Relaxed surfaces of Sc3CO2 (C2/m)

Miller indices refer to the conventional cell with roughly a = 13.9 Å, b = 3.2 Å, c = 9.6 Å, beta = 103.3°. A slab's termination, or an adsorbate's site, needn't be the most stable one. Unless it was free, the lattice is the bulk crystal's, which may come from another functional.

A (100) slab (6 C, 12 O and 18 Sc atoms), relaxed in r2SCAN:
36
Lattice="3.2053 0 0 0 9.5972 0 0 0 26.2733" pbc="T T F"
Sc 1.603 1.653 7.543
C 0 3.196 7.492
Sc 1.603 4.741 7.537
O 0 6.455 7.501
O 0 9.537 7.502
Sc 1.603 7.997 7.623
O 1.603 1.602 9.713
Sc 0 3.205 9.748
O 1.603 4.795 9.699
Sc 0 6.443 9.763
C 1.603 7.998 9.752
Sc 0 9.551 9.76
Sc 1.603 1.655 12
C 0 3.168 11.967
Sc 1.603 4.755 12.034
O 0 6.46 12.031
Sc 1.603 7.995 11.95
O 0 9.552 12.049
O 1.603 1.534 14.243
Sc 0 3.238 14.239
O 1.603 8.039 14.224
C 1.603 4.825 14.306
Sc 0 6.339 14.273
Sc 0 9.595 14.323
Sc 1.603 1.551 16.51
Sc 1.603 4.789 16.525
Sc 1.603 8.04 16.514
C 0 9.592 16.521
O 0 3.198 16.575
O 0 6.391 16.56
Sc 0 3.252 18.737
Sc 0 6.341 18.73
Sc 0 9.593 18.65
O 1.603 1.538 18.773
C 1.603 4.798 18.781
O 1.603 8.054 18.771

A (100) slab with Sc6O4 beyond the crystal's formula (10 C, 24 O and 36 Sc atoms), relaxed in r2SCAN:
70
Lattice="6.4107 0 0 0 9.5972 0 0 0 26.2733" pbc="T T F"
Sc 1.537 1.582 7.546
Sc 4.874 1.583 7.547
C 0 3.199 7.472
Sc 1.537 4.813 7.541
Sc 4.875 4.813 7.54
O 0 6.406 7.487
O 3.206 6.428 7.495
O 0 9.586 7.481
O 3.206 9.564 7.489
Sc 1.612 8.002 7.61
Sc 4.8 8.001 7.61
O 1.615 1.603 9.73
O 4.796 1.603 9.728
Sc 0.001 3.202 9.741
O 1.617 4.798 9.706
O 4.794 4.797 9.707
C 1.606 8 9.747
C 4.805 8 9.746
Sc 3.205 9.56 9.745
Sc 3.205 3.202 9.812
Sc 0.001 6.444 9.76
Sc 3.205 6.443 9.753
Sc 0.001 9.561 9.751
Sc 1.599 8 11.937
Sc 4.812 7.998 11.937
Sc 1.597 1.649 11.996
Sc 4.814 1.649 11.996
C 0 3.17 11.965
C 3.206 3.17 11.966
Sc 1.597 4.76 12.034
Sc 4.814 4.758 12.034
O 0 6.467 12.035
O 3.206 6.469 12.024
O 3.203 9.549 12.048
O 0.002 9.549 12.061
O 1.602 1.524 14.249
O 4.808 1.526 14.239
Sc 3.211 3.233 14.239
Sc 6.404 3.235 14.239
O 1.605 8.041 14.225
O 4.806 8.042 14.212
C 1.602 4.824 14.307
C 4.808 4.823 14.309
Sc 3.211 6.344 14.277
Sc 6.404 6.344 14.277
Sc 3.209 9.591 14.336
Sc 6.406 9.593 14.336
Sc 4.807 1.549 16.514
Sc 1.603 1.55 16.52
Sc 1.603 4.791 16.461
Sc 4.807 4.792 16.532
O 0.012 6.39 16.546
O 3.193 6.39 16.543
Sc 1.603 8.03 16.529
Sc 4.807 8.029 16.522
C 0.003 9.59 16.527
C 3.202 9.59 16.526
O 0.014 3.196 16.566
O 3.191 3.196 16.567
Sc 3.271 3.18 18.733
Sc 6.343 3.18 18.733
Sc 3.271 6.411 18.727
Sc 6.345 6.41 18.726
Sc 0.008 9.589 18.664
Sc 3.196 9.589 18.664
O 1.602 1.565 18.778
O 4.808 1.588 18.786
C 4.808 4.794 18.802
O 1.602 8.026 18.785
O 4.808 8.005 18.792

A (100) slab with Sc4O4 beyond the crystal's formula (12 C, 28 O and 40 Sc atoms), relaxed in r2SCAN:
80
Lattice="3.2053 0 0 0 19.1944 0 0 0 30.8488" pbc="T T F"
Sc 0 3.302 7.561
O 1.603 4.864 7.562
Sc 0 6.462 7.692
O 1.603 7.645 7.715
Sc 1.603 1.559 9.711
C 0 3.155 9.711
Sc 1.603 4.7 9.802
O 0 6.447 9.762
Sc 1.603 8.144 9.79
O 0 9.636 9.845
Sc 1.603 11.299 9.838
C 0 12.831 9.81
Sc 1.603 14.36 9.847
O 0 16.051 9.817
Sc 1.603 17.574 9.921
O 0 19.088 9.855
O 1.603 1.582 12.006
Sc 0 3.174 11.996
O 1.603 4.797 12.005
Sc 0 6.465 12.004
C 1.603 8.013 12.02
O 1.603 11.221 12.02
O 1.603 14.399 12.02
Sc 0 9.569 12.061
Sc 0 12.814 12.058
Sc 0 16.033 12.079
C 1.603 17.587 12.056
Sc 0 19.144 12.053
C 0 3.165 14.238
Sc 1.603 7.993 14.229
Sc 1.603 1.656 14.268
Sc 1.603 4.744 14.284
O 0 6.462 14.283
O 0 9.553 14.342
Sc 1.603 11.256 14.307
C 0 12.765 14.282
Sc 1.603 14.351 14.347
O 0 16.057 14.337
Sc 1.603 17.588 14.254
O 0 19.146 14.332
O 1.603 1.533 16.512
Sc 0 3.239 16.502
Sc 0 6.334 16.542
O 1.603 8.038 16.506
O 1.603 17.639 16.517
Sc 0 0.002 16.595
C 1.603 4.826 16.566
Sc 0 9.597 16.62
O 1.603 11.128 16.566
Sc 0 12.846 16.565
C 1.603 14.426 16.611
Sc 0 15.934 16.58
C 0 0.004 18.792
Sc 1.603 1.558 18.77
O 0 3.191 18.829
Sc 1.603 4.777 18.791
O 0 6.37 18.828
Sc 1.603 8.021 18.788
C 0 9.577 18.829
Sc 1.603 11.125 18.845
O 0 12.793 18.844
O 0 16.009 18.842
Sc 1.603 17.641 18.796
Sc 1.603 14.417 18.852
Sc 0 0.016 20.928
O 1.603 1.54 21.032
Sc 0 3.23 21.002
C 1.603 4.759 21.039
Sc 0 6.291 21.011
O 1.603 7.954 21.004
Sc 0 12.891 21.047
O 1.603 17.697 20.993
Sc 0 9.446 21.058
O 1.603 11.144 21.087
C 1.603 14.435 21.138
Sc 0 16.032 21.138
O 0 9.946 23.134
Sc 1.603 11.129 23.156
O 0 12.726 23.287
Sc 1.603 14.288 23.288

A (100) slab with Sc2 beyond the crystal's formula (10 C, 20 O and 32 Sc atoms), relaxed in r2SCAN:
62
Lattice="3.2053 0 0 0 19.1944 0 0 0 26.2733" pbc="T T F"
O 0 0.008 7.526
C 0 3.186 7.514
Sc 1.603 4.708 7.547
O 0 6.372 7.512
Sc 1.603 7.864 7.535
Sc 1.603 17.712 7.545
Sc 1.603 1.667 7.557
O 1.603 1.588 9.726
O 1.603 4.794 9.703
C 1.603 8.033 9.698
Sc 0 9.63 9.667
Sc 0 15.948 9.686
C 1.603 17.555 9.711
Sc 0 3.195 9.752
Sc 0 6.472 9.754
O 1.603 11.264 9.843
O 1.603 14.303 9.819
Sc 0 19.107 9.757
Sc 0 12.792 9.893
Sc 1.603 8.025 11.906
Sc 1.603 17.569 11.921
Sc 1.603 1.639 11.991
C 0 3.163 11.959
Sc 1.603 4.754 11.997
O 0 6.475 12
O 0 9.56 12.029
C 0 12.76 11.994
O 0 16.048 12.01
O 0 19.13 12.042
Sc 1.603 11.233 12.052
Sc 1.603 14.361 12.066
Sc 0 3.229 14.207
Sc 0 6.357 14.221
O 1.603 8.03 14.244
O 1.603 17.655 14.231
O 1.603 1.542 14.263
C 1.603 4.83 14.279
O 1.603 11.116 14.274
Sc 0 12.837 14.277
C 1.603 14.428 14.314
Sc 0 15.952 14.283
Sc 0 0.021 14.353
Sc 0 9.566 14.367
Sc 1.603 4.799 16.381
O 0 6.327 16.431
O 0 3.287 16.454
Sc 1.603 11.119 16.52
Sc 1.603 14.396 16.521
O 0 16.003 16.548
Sc 1.603 17.678 16.516
C 0 0.036 16.562
Sc 1.603 1.642 16.588
Sc 1.603 7.961 16.607
C 0 9.558 16.575
O 0 12.797 16.57
Sc 0 9.727 18.739
Sc 0 12.882 18.726
Sc 0 15.924 18.717
O 1.603 17.583 18.748
Sc 0 19.073 18.728
O 1.603 11.218 18.761
C 1.603 14.404 18.76

A (100) slab with Sc6O4 beyond the crystal's formula (3 C, 10 O and 15 Sc atoms), relaxed in r2SCAN:
28
Lattice="3.2053 0 0 0 9.5972 0 0 0 24.0674" pbc="T T F"
O 1.603 4.879 7.543
O 1.603 7.955 7.517
Sc 0 3.326 7.576
Sc 0 9.487 7.604
Sc 0 6.442 7.664
C 0 3.206 9.742
Sc 1.603 1.633 9.809
Sc 1.603 4.735 9.818
O 0 6.418 9.771
Sc 1.603 8.034 9.818
O 0 9.568 9.81
O 1.603 1.595 12.027
Sc 0 3.195 12.034
O 1.603 4.795 12.04
Sc 0 6.447 12.03
C 1.603 7.993 12.034
Sc 0 9.539 12.037
Sc 1.603 1.654 14.249
Sc 1.603 7.952 14.25
C 0 3.184 14.326
Sc 1.603 4.756 14.258
O 0 6.419 14.258
O 0 9.569 14.296
Sc 0 9.544 16.403
O 1.603 1.51 16.524
Sc 0 3.063 16.491
Sc 0 6.5 16.463
O 1.603 8.031 16.55

A (100) slab with Sc8O4 beyond the crystal's formula (8 C, 20 O and 32 Sc atoms), relaxed in r2SCAN:
60
Lattice="3.2053 0 0 0 19.1944 0 0 0 26.2733" pbc="T T F"
O 0 0.135 7.516
O 0 6.251 7.52
Sc 1.603 7.806 7.523
Sc 1.603 17.779 7.517
Sc 1.603 1.626 7.586
Sc 1.603 4.763 7.588
Sc 0 9.598 9.629
Sc 0 15.985 9.639
C 1.603 8.014 9.7
C 1.603 17.578 9.694
Sc 0 19.147 9.75
O 1.603 1.605 9.783
Sc 0 3.191 9.835
O 1.603 4.779 9.761
Sc 0 6.444 9.764
O 1.603 11.258 9.814
O 1.603 14.31 9.787
Sc 0 12.792 9.861
Sc 1.603 8.021 11.899
Sc 1.603 17.579 11.895
Sc 1.603 1.632 12.015
C 0 3.165 12.004
Sc 1.603 4.757 12.027
O 0 6.479 12.029
O 0 9.552 12.022
Sc 1.603 11.23 12.02
C 0 12.756 11.956
Sc 1.603 14.364 12.033
O 0 16.061 11.974
O 0 19.13 12.057
Sc 0 3.226 14.24
O 1.603 11.112 14.244
Sc 0 12.833 14.246
O 1.603 17.655 14.217
O 1.603 1.53 14.299
C 1.603 4.835 14.317
Sc 0 6.36 14.253
O 1.603 8.038 14.251
C 1.603 14.426 14.27
Sc 0 15.958 14.258
Sc 0 0.012 14.378
Sc 0 9.569 14.375
Sc 1.603 4.798 16.412
Sc 1.603 14.4 16.439
O 0 3.281 16.486
O 0 6.333 16.459
Sc 1.603 11.146 16.51
O 0 12.812 16.513
O 0 15.986 16.49
Sc 1.603 17.638 16.523
C 0 0.013 16.579
Sc 1.603 1.605 16.634
Sc 1.603 7.993 16.644
C 0 9.576 16.573
Sc 0 12.828 18.685
Sc 0 15.965 18.687
Sc 0 9.784 18.751
O 1.603 11.339 18.753
O 1.603 17.455 18.757
Sc 0 19.006 18.756
